Relaxed structures from a DFT study of Ni at the coincidence interface of Rh(111) with Ti-terminated TiN(111)

They can include metastable forms and reference structures, such as a clean host or a free molecule. Learned potentials proposed many of the starting structures, and made any amorphous part.

A slab (N39NiRh96Ti52, net moment 10.6 μB), relaxed in r2SCAN with the first 42 atoms held:
188
Lattice="10.7495 0 0 -5.3747 9.3093 0 0 0 33.36" pbc="T T F"
N -0.822 3.368 12.535
N 2.042 4.051 12.544
N -2.903 5.515 12.544
N -0.008 6.21 12.513
N 2.861 6.926 12.535
N -2.062 8.337 12.535
N 0.837 9.066 12.544
N 9.095 0.505 12.559
N 1.25 1.18 12.559
N 4.157 1.887 12.59
N 7.029 2.67 12.59
N 4.915 4.766 12.59
N 5.756 7.637 12.559
Ti 10.742 0.004 13.714
Ti 2.906 0.68 13.732
Ti 5.868 1.401 13.734
Ti 8.7 2.19 13.732
Ti 0.792 2.842 13.739
Ti 3.639 3.526 13.734
Ti 6.594 4.394 13.734
Ti -1.244 5.057 13.727
Ti 1.609 5.716 13.727
Ti 4.495 6.453 13.732
Ti -3.324 7.202 13.739
Ti -0.388 7.858 13.727
Ti 2.509 8.586 13.739
Rh -0.04 1.537 15.825
Rh -0.008 6.21 15.833
Rh 4.056 8.519 15.825
Rh -4.039 8.576 15.825
Rh 8.003 1.464 15.874
Rh 2.625 1.646 15.874
Rh -1.332 3.81 15.857
Rh 1.386 3.95 15.861
Rh -2.662 6.133 15.861
Rh 5.472 6.212 15.874
Rh 2.733 6.264 15.857
Rh 1.253 8.548 15.861
Rh -1.425 8.557 15.857
Rh 5.28 1.582 15.988
Rh 6.731 3.795 15.988
Rh 4.089 3.945 15.988
Ni -3.728 8.841 4.761
Ti 2.865 0.701 6.503
Ti 5.773 1.435 6.508
Ti 8.677 2.148 6.503
Ti 0.821 2.861 6.492
Ti 3.712 3.576 6.508
Ti 6.607 4.306 6.508
Ti -1.255 5.022 6.502
Ti 1.646 5.734 6.496
Ti 4.546 6.454 6.494
Ti -3.324 7.193 6.502
Ti -0.43 7.884 6.493
Ti 2.481 8.602 6.502
Ti -5.355 9.306 6.5
N 4.547 0.24 7.633
N 7.434 0.963 7.63
N -0.42 1.683 7.629
N 2.471 2.395 7.632
N 5.367 3.107 7.634
N 8.259 3.823 7.63
N 0.406 4.536 7.619
N 3.302 5.255 7.623
N 6.185 5.967 7.633
N -1.657 6.688 7.629
N 1.231 7.407 7.619
N 4.122 8.115 7.629
N -3.729 8.834 7.695
Ti 9.092 0.484 8.84
Ti 4.128 1.91 8.849
Ti 7.02 2.633 8.848
Ti -0.837 3.352 8.837
Ti 2.056 4.059 8.837
Ti 4.948 4.774 8.846
Ti -2.907 5.5 8.841
Ti -0.005 6.212 8.832
Ti 2.886 6.921 8.837
Ti 0.827 9.074 8.838
Ti 1.231 1.212 8.855
Ti 5.767 7.631 8.855
Ti -2.058 8.356 8.855
N 10.74 0.005 10.1
N 2.891 0.717 10.102
N 5.783 1.439 10.104
N 8.677 2.159 10.096
N 0.824 2.871 10.095
N 3.713 3.58 10.105
N 6.602 4.301 10.104
N -1.249 5.018 10.087
N 1.647 5.733 10.088
N 4.53 6.445 10.1
N -3.321 7.16 10.097
N -0.416 7.881 10.09
N 2.474 8.604 10.091
Ti -0.413 1.681 11.344
Ti 0.413 4.539 11.349
Ti 1.228 7.41 11.349
Ti 4.115 8.128 11.344
Ti -3.729 8.825 11.343
Ti 4.552 0.238 11.361
Ti 7.446 0.971 11.358
Ti 2.479 2.375 11.36
Ti 5.367 3.108 11.385
Ti 8.26 3.836 11.359
Ti 3.289 5.25 11.358
Ti 6.178 5.975 11.36
Ti -1.666 6.679 11.352
Rh 1.329 0.796 18.114
Rh 6.672 0.759 18.148
Rh 9.39 0.765 18.114
Rh 0.009 3.123 18.119
Rh 2.682 3.153 18.148
Rh -1.328 5.418 18.137
Rh 6.751 5.411 18.148
Rh 1.34 5.462 18.137
Rh -2.689 7.74 18.119
Rh -0.032 7.752 18.137
Rh 2.659 7.769 18.119
Rh 5.386 7.762 18.114
Rh 3.984 0.775 18.155
Rh 5.368 3.108 18.191
Rh 8.081 3.075 18.154
Rh 4.04 5.473 18.155
Rh 2.666 0 20.321
Rh 5.35 0.003 20.332
Rh 8.053 0.007 20.318
Rh 10.743 0.005 20.309
Rh -1.338 2.321 20.32
Rh 1.341 2.333 20.318
Rh 4.016 2.335 20.34
Rh 6.713 2.322 20.34
Rh 8.067 4.644 20.332
Rh 0.005 4.656 20.323
Rh 2.689 4.676 20.331
Rh 5.376 4.664 20.34
Rh -1.357 6.979 20.323
Rh 1.335 6.997 20.323
Rh 4.029 7.002 20.32
Rh 6.712 6.983 20.318
Rh -0.002 1.554 22.526
Rh 2.679 1.553 22.529
Rh 5.369 1.554 22.532
Rh 8.063 1.553 22.529
Rh -1.343 3.881 22.524
Rh 1.341 3.884 22.523
Rh 4.026 3.886 22.532
Rh 6.717 3.883 22.532
Rh -2.691 6.21 22.524
Rh -0.004 6.211 22.52
Rh 2.683 6.215 22.524
Rh 5.371 6.216 22.529
Rh -4.038 8.537 22.526
Rh -1.352 8.536 22.524
Rh 1.339 8.538 22.523
Rh 4.028 8.541 22.526
Rh 1.337 0.779 24.71
Rh 4.023 0.779 24.706
Rh 6.713 0.78 24.705
Rh 9.401 0.78 24.71
Rh -0.004 3.107 24.706
Rh 2.681 3.108 24.706
Rh 5.369 3.108 24.707
Rh 8.058 3.106 24.706
Rh -1.349 5.433 24.703
Rh 1.338 5.436 24.703
Rh 4.025 5.437 24.706
Rh 6.713 5.436 24.706
Rh -2.695 7.761 24.706
Rh -0.008 7.762 24.703
Rh 2.681 7.764 24.706
Rh 5.368 7.763 24.71
Rh -0.002 0.005 26.864
Rh 2.686 0.003 26.862
Rh 5.372 0.004 26.859
Rh 8.059 0.006 26.862
Rh -1.344 2.333 26.862
Rh 1.344 2.331 26.862
Rh 4.03 2.33 26.861
Rh 6.717 2.332 26.861
Rh -2.689 4.659 26.859
Rh 0 4.659 26.858
Rh 2.686 4.66 26.859
Rh 5.372 4.659 26.861
Rh -1.346 6.985 26.858
Rh 1.341 6.987 26.858
Rh 4.028 6.987 26.862
Rh 6.715 6.985 26.862

A slab (N39NiRh95Ti52, net moment 14.6 μB), relaxed in r2SCAN with the first 42 atoms held:
187
Lattice="10.7495 0 0 -5.3747 9.3093 0 0 0 33.36" pbc="T T F"
N -0.822 3.368 12.535
N 2.042 4.051 12.544
N -2.903 5.515 12.544
N -0.008 6.21 12.513
N 2.861 6.926 12.535
N -2.062 8.337 12.535
N 0.837 9.066 12.544
N 9.095 0.505 12.559
N 1.25 1.18 12.559
N 4.157 1.887 12.59
N 7.029 2.67 12.59
N 4.915 4.766 12.59
N 5.756 7.637 12.559
Ti 10.742 0.004 13.714
Ti 2.906 0.68 13.732
Ti 5.868 1.401 13.734
Ti 8.7 2.19 13.732
Ti 0.792 2.842 13.739
Ti 3.639 3.526 13.734
Ti 6.594 4.394 13.734
Ti -1.244 5.057 13.727
Ti 1.609 5.716 13.727
Ti 4.495 6.453 13.732
Ti -3.324 7.202 13.739
Ti -0.388 7.858 13.727
Ti 2.509 8.586 13.739
Rh -0.04 1.537 15.825
Rh -0.008 6.21 15.833
Rh 4.056 8.519 15.825
Rh -4.039 8.576 15.825
Rh 8.003 1.464 15.874
Rh 2.625 1.646 15.874
Rh -1.332 3.81 15.857
Rh 1.386 3.95 15.861
Rh -2.662 6.133 15.861
Rh 5.472 6.212 15.874
Rh 2.733 6.264 15.857
Rh 1.253 8.548 15.861
Rh -1.425 8.557 15.857
Rh 5.28 1.582 15.988
Rh 6.731 3.795 15.988
Rh 4.089 3.945 15.988
Ti 10.741 0.004 6.502
Ti 2.886 0.721 6.505
Ti 5.779 1.438 6.509
Ti 8.673 2.152 6.505
Ti 0.819 2.868 6.504
Ti 3.714 3.585 6.509
Ti 6.606 4.3 6.509
Ti -1.249 5.016 6.504
Ti 1.647 5.734 6.504
Ti 4.54 6.449 6.505
Ti -3.317 7.165 6.504
Ti -0.423 7.882 6.504
Ti 2.473 8.599 6.504
N 4.541 0.244 7.634
N 7.434 0.962 7.634
N -0.42 1.676 7.631
N 2.475 2.39 7.634
N 5.367 3.107 7.637
N 8.26 3.824 7.634
N 0.407 4.538 7.63
N 3.3 5.255 7.634
N 6.191 5.971 7.634
N -1.663 6.688 7.63
N 1.233 7.406 7.63
N 4.125 8.121 7.63
N -3.729 8.834 7.631
Ti 9.088 0.484 8.843
Ti 1.235 1.196 8.843
Ti -0.837 3.347 8.844
Ti 2.059 4.058 8.844
Ti -2.905 5.497 8.844
Ti -0.008 6.21 8.839
Ti 2.886 6.924 8.843
Ti 5.778 7.642 8.842
Ti -2.073 8.36 8.844
Ti 0.823 9.077 8.844
Ti 4.13 1.913 8.852
Ti 7.02 2.633 8.852
Ti 4.952 4.776 8.852
N 10.742 0.004 10.096
N 2.889 0.716 10.099
N 5.783 1.44 10.107
N 8.677 2.158 10.099
N 0.825 2.866 10.094
N 3.715 3.581 10.107
N 6.603 4.301 10.107
N -1.249 5.017 10.089
N 1.647 5.733 10.089
N 4.534 6.449 10.099
N -3.321 7.162 10.094
N -0.421 7.882 10.089
N 2.472 8.604 10.094
Ti -0.411 1.68 11.343
Ti 4.117 8.126 11.343
Ti -3.729 8.825 11.343
Ti 4.551 0.238 11.361
Ti 7.446 0.971 11.36
Ti 2.477 2.375 11.36
Ti 5.367 3.107 11.387
Ti 8.26 3.836 11.361
Ti 0.413 4.539 11.352
Ti 3.289 5.249 11.361
Ti 6.177 5.977 11.36
Ti -1.665 6.681 11.352
Ti 1.229 7.411 11.352
Rh 1.329 0.796 18.113
Rh 6.672 0.76 18.147
Rh 9.39 0.766 18.113
Rh 0.009 3.122 18.117
Rh 2.682 3.153 18.146
Rh -1.332 5.417 18.142
Rh 6.75 5.412 18.147
Rh 1.343 5.461 18.142
Rh -2.69 7.742 18.118
Rh -0.032 7.756 18.142
Rh 2.66 7.77 18.118
Rh 5.386 7.763 18.113
Rh 3.982 0.776 18.154
Rh 5.368 3.108 18.193
Rh 8.081 3.074 18.153
Rh 4.041 5.475 18.154
Rh 2.666 0.001 20.32
Rh 5.349 0.005 20.332
Rh 8.052 0.008 20.317
Rh 10.743 0.005 20.307
Rh -1.339 2.321 20.319
Rh 1.342 2.334 20.317
Rh 4.019 2.338 20.343
Rh 6.71 2.325 20.343
Rh 8.066 4.643 20.332
Rh 0.004 4.657 20.321
Rh 2.69 4.676 20.332
Rh 5.376 4.662 20.343
Rh -1.358 6.979 20.321
Rh 1.334 6.998 20.321
Rh 4.028 7.003 20.319
Rh 6.711 6.983 20.317
Rh -0.002 1.554 22.523
Rh 2.685 1.558 22.528
Rh 5.369 1.564 22.545
Rh 8.057 1.558 22.528
Rh -1.345 3.882 22.52
Rh 1.342 3.885 22.519
Rh 4.034 3.882 22.546
Rh 6.709 3.879 22.545
Rh -2.692 6.21 22.52
Rh -0.004 6.212 22.517
Rh 2.684 6.215 22.52
Rh 5.371 6.21 22.528
Rh -4.038 8.538 22.523
Rh -1.351 8.538 22.521
Rh 1.338 8.54 22.52
Rh 4.028 8.542 22.523
Rh 1.337 0.781 24.71
Rh 4.026 0.785 24.701
Rh 6.708 0.785 24.701
Rh 9.399 0.782 24.71
Rh -0.004 3.108 24.7
Rh 2.686 3.109 24.7
Ni 5.369 3.109 24.718
Rh 8.052 3.109 24.701
Rh -1.348 5.435 24.694
Rh 1.338 5.438 24.694
Rh 4.027 5.434 24.701
Rh 6.71 5.432 24.701
Rh -2.696 7.763 24.7
Rh -0.008 7.762 24.694
Rh 2.681 7.766 24.7
Rh 5.368 7.764 24.71
Rh 5.371 0.003 26.848
Rh 4.05 2.344 26.814
Rh 6.696 2.345 26.816
Rh 5.37 4.636 26.815
Rh -2.688 4.661 26.848
Rh 2.683 4.662 26.849
Rh -0.003 0.006 26.863
Rh 2.687 0.006 26.858
Rh 8.055 0.01 26.858
Rh -1.349 2.335 26.858
Rh 1.347 2.333 26.858
Rh -0.001 4.661 26.851
Rh -1.347 6.986 26.851
Rh 1.339 6.988 26.851
Rh 4.027 6.985 26.858
Rh 6.713 6.983 26.858

A slab (N39NiRh95Ti52, net moment 14.9 μB), relaxed in r2SCAN with the first 42 atoms held:
187
Lattice="10.7495 0 0 -5.3747 9.3093 0 0 0 33.36" pbc="T T F"
N -0.822 3.368 12.535
N 2.042 4.051 12.544
N -2.903 5.515 12.544
N -0.008 6.21 12.513
N 2.861 6.926 12.535
N -2.062 8.337 12.535
N 0.837 9.066 12.544
N 9.095 0.505 12.559
N 1.25 1.18 12.559
N 4.157 1.887 12.59
N 7.029 2.67 12.59
N 4.915 4.766 12.59
N 5.756 7.637 12.559
Ti 10.742 0.004 13.714
Ti 2.906 0.68 13.732
Ti 5.868 1.401 13.734
Ti 8.7 2.19 13.732
Ti 0.792 2.842 13.739
Ti 3.639 3.526 13.734
Ti 6.594 4.394 13.734
Ti -1.244 5.057 13.727
Ti 1.609 5.716 13.727
Ti 4.495 6.453 13.732
Ti -3.324 7.202 13.739
Ti -0.388 7.858 13.727
Ti 2.509 8.586 13.739
Rh -0.04 1.537 15.825
Rh -0.008 6.21 15.833
Rh 4.056 8.519 15.825
Rh -4.039 8.576 15.825
Rh 8.003 1.464 15.874
Rh 2.625 1.646 15.874
Rh -1.332 3.81 15.857
Rh 1.386 3.95 15.861
Rh -2.662 6.133 15.861
Rh 5.472 6.212 15.874
Rh 2.733 6.264 15.857
Rh 1.253 8.548 15.861
Rh -1.425 8.557 15.857
Rh 5.28 1.582 15.988
Rh 6.731 3.795 15.988
Rh 4.089 3.945 15.988
Ti 10.741 0.005 6.501
Ti 2.886 0.721 6.505
Ti 5.779 1.438 6.509
Ti 8.673 2.152 6.505
Ti 0.819 2.868 6.504
Ti 3.713 3.585 6.509
Ti 6.606 4.3 6.509
Ti -1.249 5.016 6.504
Ti 1.647 5.734 6.504
Ti 4.54 6.449 6.505
Ti -3.317 7.165 6.503
Ti -0.423 7.883 6.504
Ti 2.472 8.599 6.504
N 4.54 0.244 7.634
N 7.434 0.962 7.633
N -0.42 1.676 7.63
N 2.475 2.39 7.633
N 5.367 3.108 7.637
N 8.26 3.824 7.634
N 0.407 4.538 7.63
N 3.3 5.255 7.634
N 6.191 5.971 7.633
N -1.664 6.688 7.63
N 1.233 7.406 7.63
N 4.125 8.121 7.63
N -3.729 8.835 7.63
Ti 9.088 0.485 8.842
Ti 1.235 1.196 8.842
Ti -0.837 3.348 8.843
Ti 2.059 4.058 8.843
Ti -2.905 5.497 8.843
Ti -0.008 6.211 8.838
Ti 2.886 6.925 8.843
Ti 5.778 7.642 8.842
Ti -2.073 8.36 8.843
Ti 0.823 9.077 8.843
Ti 4.13 1.913 8.851
Ti 7.02 2.633 8.851
Ti 4.952 4.776 8.851
N 10.742 0.004 10.096
N 2.889 0.716 10.098
N 5.783 1.44 10.106
N 8.677 2.158 10.098
N 0.825 2.866 10.093
N 3.715 3.581 10.106
N 6.603 4.301 10.106
N -1.249 5.017 10.089
N 1.646 5.733 10.089
N 4.534 6.449 10.098
N -3.321 7.162 10.093
N -0.421 7.882 10.089
N 2.472 8.604 10.093
Ti -0.411 1.68 11.343
Ti 4.117 8.126 11.343
Ti -3.729 8.825 11.343
Ti 4.551 0.238 11.361
Ti 7.446 0.971 11.36
Ti 2.477 2.375 11.36
Ti 5.367 3.107 11.387
Ti 8.26 3.836 11.36
Ti 0.413 4.539 11.352
Ti 3.289 5.249 11.361
Ti 6.177 5.977 11.36
Ti -1.665 6.681 11.352
Ti 1.229 7.411 11.352
Rh 1.328 0.796 18.114
Rh 6.672 0.759 18.147
Rh 9.39 0.765 18.113
Rh 0.009 3.123 18.119
Rh 2.682 3.154 18.148
Rh -1.328 5.418 18.137
Rh 6.75 5.412 18.147
Rh 1.34 5.462 18.144
Rh -2.689 7.74 18.119
Rh -0.032 7.751 18.137
Rh 2.658 7.768 18.119
Rh 5.385 7.762 18.114
Rh 3.983 0.775 18.154
Rh 5.368 3.108 18.19
Rh 8.081 3.075 18.153
Rh 4.039 5.473 18.155
Rh 2.665 0 20.32
Rh 5.349 0.004 20.329
Rh 8.052 0.007 20.316
Rh 10.743 0.004 20.308
Rh -1.339 2.32 20.318
Rh 1.341 2.333 20.318
Rh 4.017 2.335 20.338
Rh 6.713 2.323 20.342
Rh 8.066 4.643 20.329
Rh 0.002 4.655 20.329
Rh 2.69 4.675 20.338
Rh 5.376 4.664 20.338
Rh -1.358 6.979 20.322
Rh 1.334 6.998 20.329
Rh 4.028 7.002 20.32
Rh 6.711 6.982 20.317
Rh -0.003 1.554 22.524
Rh 2.679 1.553 22.527
Rh 5.369 1.554 22.53
Rh 8.062 1.553 22.527
Rh -1.341 3.882 22.517
Rh 1.34 3.883 22.528
Rh 4.023 3.887 22.525
Rh 6.717 3.882 22.53
Rh -2.691 6.209 22.522
Rh -0.006 6.211 22.524
Rh 2.683 6.216 22.529
Rh 5.37 6.215 22.527
Rh -4.038 8.537 22.526
Rh -1.351 8.536 22.523
Rh 1.338 8.535 22.516
Rh 4.027 8.541 22.524
Rh 1.336 0.781 24.708
Rh 4.026 0.781 24.704
Rh 6.712 0.791 24.711
Rh 9.397 0.782 24.708
Rh -0.01 3.108 24.706
Rh 2.685 3.109 24.706
Rh 5.379 3.102 24.713
Rh 8.047 3.1 24.711
Rh -1.351 5.428 24.704
Rh 1.337 5.436 24.711
Rh 4.026 5.432 24.706
Rh 6.712 5.431 24.703
Rh -2.694 7.759 24.704
Rh -0.005 7.765 24.703
Rh 2.676 7.768 24.706
Rh 5.365 7.763 24.708
Ni 6.717 2.332 26.843
Rh 2.687 0.004 26.86
Rh 5.376 0.018 26.854
Rh 8.053 0.02 26.857
Rh 10.744 0.006 26.863
Rh 1.343 2.33 26.862
Rh 4.044 2.328 26.856
Rh 9.389 2.33 26.856
Rh 5.381 4.647 26.856
Rh 8.05 4.647 26.855
Rh -0.007 4.656 26.861
Rh 2.69 4.657 26.862
Rh -1.348 6.986 26.858
Rh 1.34 6.993 26.861
Rh 4.027 6.987 26.861
Rh 6.714 6.981 26.86

A slab (N39NiRh95Ti52, net moment 8.3 μB), relaxed in r2SCAN with the first 42 atoms held:
187
Lattice="10.7495 0 0 -5.3747 9.3093 0 0 0 33.36" pbc="T T F"
N -0.822 3.368 12.535
N 2.042 4.051 12.544
N -2.903 5.515 12.544
N -0.008 6.21 12.513
N 2.861 6.926 12.535
N -2.062 8.337 12.535
N 0.837 9.066 12.544
N 9.095 0.505 12.559
N 1.25 1.18 12.559
N 4.157 1.887 12.59
N 7.029 2.67 12.59
N 4.915 4.766 12.59
N 5.756 7.637 12.559
Ti 10.742 0.004 13.714
Ti 2.906 0.68 13.732
Ti 5.868 1.401 13.734
Ti 8.7 2.19 13.732
Ti 0.792 2.842 13.739
Ti 3.639 3.526 13.734
Ti 6.594 4.394 13.734
Ti -1.244 5.057 13.727
Ti 1.609 5.716 13.727
Ti 4.495 6.453 13.732
Ti -3.324 7.202 13.739
Ti -0.388 7.858 13.727
Ti 2.509 8.586 13.739
Rh -0.04 1.537 15.825
Rh -0.008 6.21 15.833
Rh 4.056 8.519 15.825
Rh -4.039 8.576 15.825
Rh 8.003 1.464 15.874
Rh 2.625 1.646 15.874
Rh -1.332 3.81 15.857
Rh 1.386 3.95 15.861
Rh -2.662 6.133 15.861
Rh 5.472 6.212 15.874
Rh 2.733 6.264 15.857
Rh 1.253 8.548 15.861
Rh -1.425 8.557 15.857
Rh 5.28 1.582 15.988
Rh 6.731 3.795 15.988
Rh 4.089 3.945 15.988
Ni 0.403 4.537 4.761
Ti 10.742 0.011 6.5
Ti 2.879 0.728 6.503
Ti 5.779 1.438 6.501
Ti 8.679 2.157 6.493
Ti 0.812 2.896 6.503
Ti 3.707 3.587 6.497
Ti 6.614 4.303 6.507
Ti -1.221 5.007 6.503
Ti 1.626 5.714 6.502
Ti 4.534 6.447 6.504
Ti -3.312 7.16 6.503
Ti -0.422 7.875 6.493
Ti 2.471 8.59 6.502
N 4.54 0.241 7.622
N 7.437 0.963 7.622
N -0.426 1.673 7.629
N 2.482 2.39 7.632
N 5.365 3.109 7.626
N 8.257 3.818 7.632
N 3.306 5.251 7.633
N 6.191 5.971 7.63
N -1.663 6.695 7.629
N 1.229 7.411 7.628
N 4.126 8.121 7.626
N -3.73 8.834 7.626
N 0.407 4.538 7.695
Ti 9.084 0.482 8.836
Ti 1.233 1.2 8.84
Ti 4.133 1.915 8.845
Ti 7.02 2.63 8.845
Ti 4.955 4.773 8.846
Ti -2.902 5.497 8.841
Ti 2.884 6.921 8.84
Ti 5.778 7.642 8.838
Ti -2.073 8.365 8.837
Ti 0.82 9.079 8.837
Ti -0.848 3.336 8.856
Ti 2.075 4.054 8.856
Ti -0.012 6.226 8.85
N 10.74 0.004 10.094
N 2.889 0.717 10.097
N 5.783 1.44 10.105
N 8.672 2.154 10.1
N 0.825 2.864 10.097
N 3.72 3.579 10.107
N 6.604 4.301 10.104
N -1.251 5.017 10.092
N 1.648 5.734 10.092
N 4.534 6.448 10.096
N -3.321 7.163 10.091
N -0.423 7.888 10.09
N 2.471 8.603 10.091
Ti -0.411 1.679 11.343
Ti 4.117 8.127 11.341
Ti -3.729 8.824 11.341
Ti 4.551 0.237 11.357
Ti 7.447 0.971 11.357
Ti 2.476 2.373 11.36
Ti 5.366 3.107 11.384
Ti 8.259 3.838 11.361
Ti 0.413 4.54 11.352
Ti 3.29 5.25 11.362
Ti 6.177 5.977 11.358
Ti -1.667 6.681 11.352
Ti 1.231 7.411 11.352
Rh 1.328 0.795 18.112
Rh 6.672 0.759 18.146
Rh 9.39 0.765 18.112
Rh 0.009 3.122 18.12
Rh 2.682 3.153 18.148
Rh -1.329 5.418 18.137
Rh 6.751 5.411 18.146
Rh -2.69 7.741 18.118
Rh -0.033 7.751 18.137
Rh 2.659 7.768 18.119
Rh 5.386 7.762 18.113
Rh 3.983 0.774 18.152
Rh 5.369 3.107 18.189
Rh 8.08 3.074 18.153
Rh 1.34 5.461 18.153
Rh 4.04 5.473 18.155
Rh 2.666 0 20.318
Rh 5.35 0.005 20.329
Rh 8.052 0.008 20.316
Rh 10.743 0.004 20.306
Rh 1.341 2.333 20.316
Rh 4.019 2.334 20.338
Rh 6.713 2.322 20.344
Rh 9.409 2.318 20.318
Rh 8.065 4.642 20.329
Rh 0 4.653 20.332
Rh 2.692 4.673 20.34
Rh 5.378 4.662 20.338
Rh -1.357 6.978 20.321
Rh 1.334 7 20.331
Rh 4.028 7.002 20.318
Rh 6.712 6.981 20.316
Rh -0.005 1.553 22.522
Rh 2.681 1.553 22.525
Rh 5.373 1.557 22.535
Rh 8.057 1.555 22.533
Rh -1.344 3.88 22.516
Rh 1.34 3.88 22.532
Rh 4.025 3.885 22.523
Rh 6.717 3.877 22.536
Rh -2.693 6.207 22.519
Rh -0.008 6.212 22.527
Rh 2.685 6.217 22.533
Rh 5.371 6.213 22.526
Rh -4.038 8.537 22.522
Rh -1.351 8.538 22.52
Rh 1.339 8.538 22.515
Rh 4.026 8.541 22.522
Rh 1.336 0.779 24.7
Rh 4.036 0.786 24.703
Rh 6.712 0.811 24.747
Rh 9.389 0.787 24.707
Rh -0.014 3.108 24.694
Rh 2.688 3.109 24.695
Rh 5.396 3.092 24.748
Rh 8.03 3.091 24.748
Rh -1.352 5.425 24.692
Rh 1.337 5.436 24.699
Rh 4.027 5.428 24.695
Rh 6.712 5.421 24.702
Rh -2.694 7.76 24.696
Rh -0.003 7.767 24.692
Rh 2.673 7.771 24.695
Rh 5.367 7.763 24.7
Rh -1.313 2.33 26.836
Rh 3.997 2.33 26.836
Rh -2.675 4.687 26.834
Rh -0.006 4.656 26.85
Rh 5.355 4.687 26.835
Rh 1.339 6.99 26.85
Rh -0.022 9.284 26.834
Rh 2.699 9.287 26.837
Rh 2.684 0.003 26.856
Rh 10.746 0.003 26.859
Rh 1.343 2.33 26.855
Rh 2.687 4.658 26.851
Rh -1.348 6.985 26.851
Rh 4.026 6.986 26.854
Rh 6.713 6.984 26.856
